Relaxed structures: amorphous Ni62B31P7

A learned potential made each cell by melting and quenching, and DFT then relaxed it at 0 K.

A cell of the glass, with its volume free (31 B, 62 Ni and 7 P atoms), relaxed in r2SCAN:
100
Lattice="9.7611 0 0 0 9.7611 0 0 0 9.7611" pbc="T T T"
Ni 0.671 4.805 0.001
B 8.596 3.687 0.067
Ni 8.112 5.641 0.098
Ni 2.478 1.059 0.296
Ni 4.983 4.444 0.397
Ni 6.581 0.174 0.498
B 6.153 6.206 0.473
B 4.38 0.081 0.724
B 0.758 1.862 0.966
Ni 2.51 6.76 1.027
Ni 8.524 1.564 1.054
Ni 4.935 2.046 1.099
Ni 5.049 8.04 1.217
B 4.399 6.126 1.308
P 9.229 8.545 1.434
Ni 7.045 3.563 1.508
Ni 7.357 7.444 1.585
Ni 2.3 3.001 1.675
Ni 9.549 3.743 1.919
P 1.672 5.018 1.996
B 7.809 5.435 2.028
Ni 1.043 0.234 2.142
B 6.751 1.538 2.138
Ni 9.581 6.325 2.056
B 5.073 3.754 2.228
Ni 5.899 5.563 2.609
Ni 5.139 0.34 2.699
B 0.404 2.05 2.746
Ni 7.617 9.523 2.91
P 2.255 8.416 2.994
Ni 3.94 6.993 3.083
P 3.986 2.309 3.21
P 5.841 8.139 3.3
Ni 3.523 4.569 3.395
Ni 8.135 2.174 3.468
Ni 9.725 8.287 3.648
Ni 1.682 6.352 3.742
Ni 8.279 4.608 3.811
Ni 2.892 0.523 4.009
Ni 5.905 3.388 3.966
Ni 7.627 6.949 3.969
B 6.532 1.237 4.076
Ni 1.932 2.896 4.148
B 9.741 3.151 4.094
B 9.499 6.185 4.053
Ni 0.361 1.061 4.471
B 6.603 5.397 4.637
B 3.48 6.038 4.888
Ni 5.316 6.992 5.128
Ni 2.934 8.053 5.103
Ni 5.435 9.722 5.152
Ni 0.546 4.708 5.271
B 8.184 8.237 5.382
Ni 7.931 0.405 5.48
Ni 3.973 2.321 5.453
B 7.269 3.988 5.458
B 1.568 9.509 5.468
B 2.036 1.581 5.619
B 9.683 9.104 5.669
B 1.872 6.279 5.77
Ni 9.701 7.047 5.801
Ni 6.445 2.14 6.002
Ni 8.846 2.846 5.978
Ni 5.399 4.704 6.006
Ni 2.897 4.47 6.073
B 6.759 8.562 6.387
Ni 7.345 6.594 6.473
Ni 3.125 0.223 6.618
B 4.921 1.141 6.753
Ni 0.498 0.861 6.963
Ni 3.326 6.679 7.039
B 6.941 3.68 7.151
B 5.426 6.545 7.192
Ni 4.906 8.467 7.213
B 8.246 1.415 7.291
P 0.91 3.756 7.286
Ni 1.461 8.332 7.346
Ni 8.663 8.672 7.527
Ni 2.428 2.301 7.629
Ni 0.954 5.909 7.561
Ni 6.607 0.302 7.739
B 4.412 5.091 7.67
Ni 4.909 3.115 7.75
Ni 8.669 4.538 7.825
B 8.787 6.629 7.969
B 1.991 0.29 8.291
Ni 6.361 5.174 8.308
Ni 4.396 0.907 8.627
Ni 2.81 4.744 8.66
Ni 9.755 2.382 8.828
Ni 7.219 2.578 8.816
B 2.203 6.868 8.793
Ni 6.764 7.61 8.772
B 8.198 0.696 8.959
Ni 4.474 6.636 9.097
B 5.201 8.866 9.132
Ni 3.106 8.648 9.217
Ni 0.257 7.339 9.433
Ni 0.288 0.031 9.477
P 3.505 2.892 9.48

A cell of the glass, with its volume free (31 B, 62 Ni and 7 P atoms), relaxed in r2SCAN:
100
Lattice="9.7446 0 0 0 9.7446 0 0 0 9.7446" pbc="T T T"
Ni 9.501 2.405 0.128
Ni 1.309 9.518 0.077
Ni 8.459 0.182 0.24
B 2.779 7.874 0.165
B 4.743 5.952 0.308
Ni 6.932 6.131 0.314
P 1.542 4.389 0.402
B 5.741 4.476 0.493
B 7.47 1.898 0.709
Ni 6.072 0.407 0.812
Ni 5.386 7.785 0.807
Ni 9.13 5.177 0.925
Ni 3.79 4.095 0.996
Ni 3.694 9.487 1.045
P 4.226 1.874 1.18
Ni 2.06 2.165 1.227
Ni 1.179 6.8 1.222
B 0.372 1.014 1.394
B 8.311 3.166 1.656
B 7.259 4.65 1.746
Ni 7.53 8.271 1.846
B 2.213 8.458 1.83
Ni 6.094 2.991 1.894
Ni 3.442 6.7 1.877
B 9.099 7.023 1.978
Ni 0.52 3.551 2.241
Ni 0.159 8.975 2.183
Ni 5.436 5.464 2.31
B 5.644 8.994 2.356
Ni 7.618 1.217 2.59
B 2.028 5.704 2.812
B 3.618 5 3.025
Ni 7.597 6.12 2.989
Ni 2.237 0.398 3.079
Ni 4.955 0.98 3.07
B 5.845 7.328 3.19
B 1.977 2.5 3.325
Ni 3.942 3.102 3.318
Ni 0.169 5.608 3.398
Ni 4.059 8.475 3.419
Ni 0.127 1.481 3.452
Ni 8.149 3.626 3.599
Ni 1.795 7.572 3.632
B 6.288 2.421 3.789
B 8.56 9.734 3.929
Ni 9.019 7.808 4.128
Ni 6.641 9.074 4.093
B 0.382 3.356 4.201
B 0.604 9.403 4.167
Ni 2.15 4.352 4.342
B 3.255 1.505 4.396
Ni 4.346 6.29 4.394
Ni 6.042 4.287 4.556
B 8.498 5.992 4.944
Ni 7.658 1.546 4.995
B 1.676 0.774 5.087
Ni 6.792 6.917 5.085
B 3.128 7.842 5.106
B 0.526 6.56 5.152
Ni 4.996 2.026 5.294
Ni 0.121 4.625 5.731
B 8.216 3.28 5.79
Ni 1.162 8.408 5.772
Ni 0.259 2.131 5.851
P 6.126 0.267 6.016
Ni 4.874 8.146 5.961
Ni 3.963 4.398 6.09
Ni 2.222 6.272 6.134
Ni 8.096 9.045 6.122
Ni 2.639 2.298 6.178
P 5.377 5.995 6.421
B 1.978 4.341 6.516
Ni 7.47 5.033 6.474
B 3.032 8.398 6.837
Ni 9.186 6.921 6.869
Ni 6.734 2.491 7.033
Ni 4.26 0.362 7.144
Ni 1.692 0.311 7.303
P 4.508 2.705 7.388
B 0.116 8.753 7.619
Ni 9.072 0.873 7.749
Ni 8.934 3.398 7.662
Ni 6.814 7.217 7.85
P 1.105 2.263 8.04
B 8.187 8.731 8.133
Ni 6.625 0.174 8.156
Ni 0.839 5.264 8.161
Ni 1.692 7.663 8.169
Ni 2.72 3.741 8.259
Ni 5.143 4.885 8.33
Ni 4.316 7.588 8.325
P 8.408 5.517 8.446
B 3.085 9.184 8.636
B 7.659 1.929 8.716
Ni 3.213 1.437 8.968
Ni 5.548 2.436 9.238
Ni 2.902 5.921 9.371
Ni 7.464 3.81 9.529
Ni 9.025 7.492 9.465
B 7.051 8.403 9.588

A cell of the glass, with its volume free (31 B, 62 Ni and 7 P atoms), relaxed in r2SCAN:
100
Lattice="9.7512 0 0 0 9.7512 0 0 0 9.7512" pbc="T T T"
B 6.593 4.399 0.042
Ni 8.31 3.463 0.116
B 2.621 3.882 0.121
Ni 5.953 6.273 0.186
B 2.757 7.887 0.193
B 9.028 7.852 0.331
Ni 3.834 1.584 0.575
Ni 0.879 6.629 0.665
Ni 7.963 0.997 0.81
B 3.341 9.376 0.836
Ni 6.101 2.524 0.901
Ni 8.338 5.959 0.888
Ni 1.497 2.525 0.973
B 0.265 0.98 1.11
B 0.002 4.385 1.131
Ni 7.172 8.31 1.225
P 5.752 0.306 1.296
B 9.16 9.259 1.398
B 2.064 0.69 1.482
B 3.515 3.353 1.633
Ni 4.296 7.529 1.563
B 2.633 6.55 1.77
Ni 1.846 4.753 1.873
Ni 6.61 4.682 2.014
Ni 1.906 8.478 2.079
Ni 9.156 2.658 2.191
Ni 4.199 5.191 2.196
B 6.023 6.703 2.248
Ni 9.197 7.692 2.63
Ni 4.191 9.506 2.826
Ni 2.871 1.846 2.939
P 7.082 2.515 2.855
Ni 9.379 5.171 2.915
B 1.188 6.599 2.913
B 7.626 6.212 2.972
Ni 7.823 0.424 3.101
Ni 0.614 0.506 3.096
B 3.027 3.889 3.334
B 5.092 7.799 3.365
Ni 4.986 3.196 3.517
Ni 3.193 7.076 3.681
Ni 1.132 3.37 3.792
Ni 7.076 8.037 3.921
Ni 5.744 6.055 4.184
B 8.986 8.951 4.227
Ni 7.263 4.153 4.271
P 4.477 1.109 4.47
Ni 0.883 7.939 4.539
B 1.33 1.635 4.62
Ni 8.878 2.252 4.595
B 9.378 4.278 4.763
Ni 1.17 5.606 4.775
Ni 2.629 0.005 4.925
Ni 6.473 1.75 4.949
Ni 8.421 6.202 4.948
Ni 3.482 4.958 4.953
B 5.322 4.294 5.119
B 7.986 0.338 5.162
Ni 2.983 2.615 5.24
Ni 4.841 8.225 5.328
Ni 0.267 0.354 5.629
B 6.723 7.243 5.706
P 2.825 7.429 5.697
B 0.222 6.817 6.192
Ni 8.519 8.238 6.181
P 7.866 3.558 6.251
Ni 6.436 5.273 6.388
Ni 6.542 9.49 6.411
Ni 0.799 2.652 6.491
B 2.367 4.014 6.564
Ni 4.494 1.107 6.69
Ni 9.528 4.875 6.742
Ni 8.193 1.496 6.877
Ni 4.44 3.8 6.922
Ni 1.387 8.373 7.031
Ni 1.926 5.959 7.149
P 1.393 0.73 7.528
B 4.967 9.101 7.548
Ni 3.76 7.483 7.701
Ni 6.327 7.451 7.654
B 8.968 3.319 7.985
P 4.991 5.682 8.045
Ni 2.674 2.448 8.129
Ni 6.565 3.139 8.079
B 2.749 4.452 8.225
Ni 9.501 6.976 8.22
B 4.665 2.253 8.343
Ni 7.712 5.339 8.39
Ni 3.218 9.728 8.52
Ni 8.168 9.167 8.608
Ni 5.962 0.861 8.695
B 1.753 7.275 8.676
B 7.775 1.682 8.771
Ni 0.021 1.648 8.897
Ni 0.755 4.348 9.016
B 7.632 7.261 9.167
Ni 4.577 3.931 9.446
Ni 5.144 8.603 9.497
Ni 0.934 9.092 9.549
Ni 3.153 5.938 9.569

A cell of the glass, with its volume free (31 B, 62 Ni and 7 P atoms), relaxed in r2SCAN:
100
Lattice="9.7485 0 0 0 9.7485 0 0 0 9.7485" pbc="T T T"
P 1.275 3.299 0.073
P 7.375 2.772 0.291
Ni 8.734 9.219 0.292
Ni 9.401 1.823 0.453
Ni 5.315 9.436 0.623
Ni 3.182 7.606 0.685
B 5.273 1.864 0.938
Ni 3.227 2.756 1.068
B 5.117 5.111 1.121
B 8.463 7.476 1.267
B 7.079 8.629 1.295
Ni 2.885 0.11 1.412
Ni 7.133 4.774 1.35
Ni 5.571 7.054 1.361
Ni 9.486 5.767 1.452
Ni 7.204 1.046 1.601
Ni 0.835 8.062 1.56
B 1.801 6.294 1.749
Ni 1.385 4.201 2.17
Ni 3.548 5.464 2.289
B 4.332 8.614 2.278
Ni 5.111 3.518 2.405
Ni 4.705 1.067 2.576
P 9.283 1.274 2.583
B 5.684 5.446 2.83
Ni 8.622 8.955 2.773
B 1.616 9.495 2.826
Ni 1.811 1.794 2.898
B 3.102 3.575 2.928
B 9.334 7.102 2.934
Ni 2.719 7.731 3.017
Ni 6.145 9.048 2.967
P 8.86 4.608 3.119
Ni 7.405 6.63 3.079
Ni 4.983 7.1 3.699
B 0.772 8.18 3.677
P 6.084 2.118 3.879
Ni 1.08 6.076 3.881
Ni 9.608 2.822 4.011
Ni 6.857 4.261 4.08
Ni 3.127 0.11 4.328
Ni 7.712 0.811 4.346
Ni 3.877 2.426 4.317
Ni 0.516 0.29 4.434
B 3.251 6.533 4.495
Ni 4.382 4.867 4.563
Ni 1.973 3.785 4.705
P 6.78 8.098 4.716
Ni 8.989 7.647 4.945
B 2.033 1.663 4.988
Ni 8.984 5.027 5.293
Ni 5.483 0.335 5.395
Ni 1.998 7.968 5.361
B 0.33 1.779 5.807
Ni 6.46 6.208 5.845
Ni 8.164 2.672 5.893
Ni 5.684 2.993 5.874
Ni 4.433 7.56 5.949
B 0.304 3.512 6.033
B 3.556 3.638 6.05
Ni 2.483 5.713 6.087
B 0.574 6.458 6.062
B 3.424 9.23 6.248
B 7.108 4.424 6.275
B 7.055 1.082 6.502
B 1.846 2.713 6.538
Ni 8.858 0.368 6.627
Ni 3.663 1.608 6.609
Ni 1.645 0.461 6.702
Ni 6.971 8.444 6.794
Ni 4.665 4.987 7.069
Ni 8.588 6.408 7.237
Ni 0.507 8.191 7.19
B 5.573 1.396 7.339
B 8.604 4.205 7.269
Ni 0.776 4.754 7.525
B 5.577 7.009 7.63
B 4.811 3.029 7.724
Ni 4.837 9.244 7.707
Ni 0.214 2.421 7.85
Ni 6.96 2.954 7.917
B 1.372 6.58 7.861
Ni 3.002 7.719 7.91
B 2.882 5.605 8.019
B 8.495 8.525 8.081
Ni 2.922 3.55 8.176
Ni 6.746 5.368 8.335
P 0.253 0.245 8.531
Ni 7.086 0.526 8.498
Ni 4.386 1.461 8.999
Ni 2.044 1.188 9.138
Ni 4.436 5.938 9.205
Ni 9.635 7.131 9.228
Ni 6.943 7.69 9.158
B 4.788 7.865 9.173
Ni 8.871 4.214 9.32
B 3.475 9.311 9.261
Ni 5.351 3.61 9.626
Ni 1.816 5.459 9.685
B 8.06 6.038 9.719

A cell of the glass, with its volume free (31 B, 62 Ni and 7 P atoms), relaxed in r2SCAN:
100
Lattice="9.7469 0 0 0 9.7469 0 0 0 9.7469" pbc="T T T"
Ni 2.853 1.947 0.128
B 0.8 4.758 0.073
B 2.246 3.825 0.282
Ni 5.637 2.387 0.433
B 7.367 9.148 0.426
Ni 8.008 1.323 0.587
B 0.249 0.729 0.856
Ni 0.425 2.813 0.921
Ni 5.88 7.825 0.877
Ni 9.162 5.901 1.044
B 6.968 6.069 1.005
Ni 4.221 0.081 1.225
B 6.159 0.52 1.189
B 4.034 6.663 1.177
Ni 3.799 4.188 1.395
Ni 7.455 4.014 1.53
Ni 9.454 8.562 1.559
B 7.747 7.437 1.75
Ni 2.275 7.496 1.747
Ni 1.529 4.989 1.925
B 2.28 2.947 1.974
Ni 1.743 0.949 2.176
B 5.513 3.466 2.18
Ni 5.473 5.481 2.33
B 0.474 6.877 2.499
Ni 4.045 2.109 2.579
B 3.328 5.839 2.635
Ni 7.081 9.162 2.571
Ni 6.625 1.885 2.689
Ni 9.079 1.051 2.793
B 7.371 5.896 2.798
Ni 4.543 7.615 2.971
P 3.125 9.182 2.966
B 8.419 3.004 3.098
Ni 9.217 5.046 3.295
Ni 0.751 2.982 3.375
Ni 8.52 7.394 3.636
Ni 1.05 8.687 3.627
Ni 2.951 4.109 3.83
Ni 5.081 0.228 3.901
Ni 6.77 4.01 3.938
Ni 1.709 6.207 3.962
B 0.914 1.02 4.079
B 7.567 2.079 4.469
Ni 5.983 6.439 4.542
B 6.322 8.451 4.457
B 7.821 5.673 4.608
P 3.887 2.353 4.742
B 0.948 4.503 4.735
Ni 7.989 9.711 4.678
Ni 2.699 0.453 4.796
B 9.296 1.741 4.79
P 3.747 6.144 4.907
Ni 8.859 3.653 5.236
Ni 4.37 8.184 5.393
P 9.627 8.263 5.405
Ni 5.856 2.057 5.551
Ni 1.57 2.673 5.671
Ni 9.533 6.028 5.721
B 4.396 0.528 5.868
Ni 4.602 4.257 5.879
Ni 1.883 7.579 5.967
Ni 7.635 7.632 5.973
Ni 0.566 0.452 6.099
Ni 2.253 4.985 6.25
Ni 8.081 1.604 6.419
Ni 7.265 5.204 6.44
Ni 6.128 9.434 6.381
B 0.424 4.322 6.604
B 3.113 3.229 6.892
Ni 3.879 6.599 7.231
Ni 3.025 9.306 7.212
B 4.785 8.4 7.436
B 6.331 1.268 7.498
P 1.979 1.42 7.581
B 8.257 6.606 7.591
Ni 9.72 8.156 7.641
Ni 4.277 1.634 7.673
P 5.501 5.214 7.663
Ni 6.323 3.203 7.792
Ni 8.773 3.564 7.766
Ni 6.235 7.266 7.984
Ni 7.809 9.625 8.138
Ni 1.488 3.484 8.184
Ni 0.251 5.723 8.178
P 1.907 7.352 8.192
B 7.803 1.88 8.362
Ni 3.916 3.913 8.531
Ni 0.049 1.289 8.579
Ni 5.577 9.688 8.933
Ni 7.453 5.239 8.961
B 3.597 0.249 9.098
Ni 3.744 7.963 9.3
Ni 8.169 7.539 9.415
B 9.294 9.241 9.425
B 7.494 3.178 9.461
Ni 2.582 5.79 9.551
Ni 1.647 9.336 9.559
B 8.948 4.157 9.714
Ni 5.191 5.713 9.706

A cell of the glass, with its volume free (31 B, 62 Ni and 7 P atoms), relaxed in r2SCAN:
100
Lattice="9.7543 0 0 0 9.7543 0 0 0 9.7543" pbc="T T T"
Ni 9.32 9.193 0.02
Ni 9.099 2.095 0.085
B 2.839 4.079 0.288
Ni 3.51 2.166 0.399
Ni 3.512 5.879 0.612
Ni 5.974 6.143 0.683
B 9.502 7.147 0.763
Ni 4.86 0.154 1.043
B 9.191 3.892 0.966
Ni 1.289 3.203 1.107
P 6.278 8.313 1.064
Ni 7.371 0.601 1.224
Ni 7.27 3.311 1.272
Ni 1.118 5.785 1.38
B 2.53 7.417 1.434
Ni 8.352 5.567 1.471
Ni 2.523 0.112 1.632
P 0.473 0.768 1.551
Ni 8.15 7.992 1.918
Ni 0.818 8.245 2.131
B 3.63 1.637 2.227
Ni 3.513 3.881 2.198
B 6.491 4.891 2.188
Ni 5.5 2.163 2.319
B 4.837 5.614 2.284
Ni 4.515 7.67 2.267
Ni 9.207 2.437 2.566
B 0.012 4.444 2.559
B 1.746 4.331 3.011
B 2.744 8.374 2.962
P 7.297 1.523 3.246
Ni 2.887 6.067 3.161
Ni 8.947 0.079 3.303
Ni 2.013 2.132 3.317
Ni 6.376 9.179 3.322
Ni 6.702 6.582 3.417
Ni 9.399 6.507 3.505
Ni 7.907 4.334 3.634
Ni 4.04 0.25 3.676
B 4.117 2.553 3.728
Ni 5.382 4.354 3.792
B 4.843 6.448 3.995
B 1.504 7.443 3.998
B 8.034 8.088 3.984
Ni 1.641 9.495 4.3
B 0.01 8.271 4.402
Ni 0.479 3.744 4.463
Ni 2.983 4.057 4.713
Ni 3.409 7.767 4.79
Ni 5.794 1.954 4.871
B 9.071 5.269 4.984
Ni 8.294 2.165 5.087
P 0.739 1.684 5.151
B 3.786 5.779 5.173
Ni 1.349 5.873 5.195
B 6.84 3.632 5.25
B 5.058 9.046 5.272
Ni 3.426 1.861 5.471
Ni 6.955 8.635 5.606
B 3.358 9.633 5.566
Ni 7.259 5.468 5.765
Ni 9.324 9.635 5.754
Ni 8.969 7.088 5.996
Ni 5.231 6.938 6.141
Ni 5.121 4.295 6.175
B 7.568 0.786 6.363
Ni 1.474 7.926 6.507
Ni 1.792 0.51 6.72
Ni 1.535 3.028 6.786
B 3.443 3.452 6.773
Ni 9.527 4.673 6.83
B 4.954 2.42 6.855
Ni 2.982 5.519 6.939
Ni 5.64 0.507 6.976
Ni 6.915 2.738 7.139
B 7.148 7.247 7.102
B 1.026 6.158 7.238
Ni 3.754 8.705 7.258
Ni 9.265 1.543 7.483
B 8.237 5.928 7.595
Ni 8.088 8.963 7.662
B 0.354 9.207 7.794
Ni 3.481 1.625 7.868
Ni 6.241 5.615 8.024
B 2.038 8.969 8.292
B 0.296 3.161 8.421
P 4.268 6.588 8.385
Ni 4.181 4.162 8.573
Ni 5.799 8.203 8.588
P 7.556 0.932 8.792
B 2.153 2.901 8.824
Ni 1.366 4.822 8.773
B 4.416 0.146 8.854
Ni 8.386 4.403 8.928
Ni 0.942 7.355 8.912
Ni 5.652 1.811 9.136
Ni 1.419 0.97 9.16
P 6.279 3.861 9.234
Ni 7.999 7.053 9.218
Ni 3.37 8.252 9.586
